Relaxed structures: Fm-3m LaBi(100) on Aea2 Si2CN4(100)

3 cells of LaBi(100) on 2 of Si2CN4(100), with [011] along [001]; the film is strained by +3.1% and −0.9% in the plane and +0.0% along its normal. The learned potential PET-MAD placed the film on the substrate, for up to three pairs of terminations. DFT then relaxed up to 6 Å on each side of the interface, with the rest of the substrate held and the rest of the film rigid, and the same atoms of each slab alone.

The strained slab of Fm-3m LaBi(100) alone (12 Bi and 12 La atoms), relaxed in r2SCAN+rVV10:
24
Lattice="4.8351 0 0 0 13.9368 0 0 0 23.04" pbc="T T F"
Bi 0.726 3.083 6.525
Bi 0.726 7.728 6.525
Bi 0.726 12.374 6.525
La 3.144 0.76 6.687
La 3.144 5.406 6.687
La 3.144 10.051 6.687
Bi 3.145 0.757 9.916
La 0.728 3.08 9.85
Bi 3.145 5.403 9.916
La 0.728 7.726 9.85
Bi 3.145 10.048 9.916
La 0.728 12.371 9.85
La 3.15 0.755 13.224
Bi 0.726 3.074 13.154
La 3.15 5.4 13.224
Bi 0.726 7.72 13.154
La 3.15 10.046 13.224
Bi 0.726 12.365 13.154
La 0.729 3.082 16.359
La 0.729 7.727 16.359
La 0.729 12.373 16.359
Bi 3.146 0.755 16.501
Bi 3.146 5.4 16.501
Bi 3.146 10.046 16.501
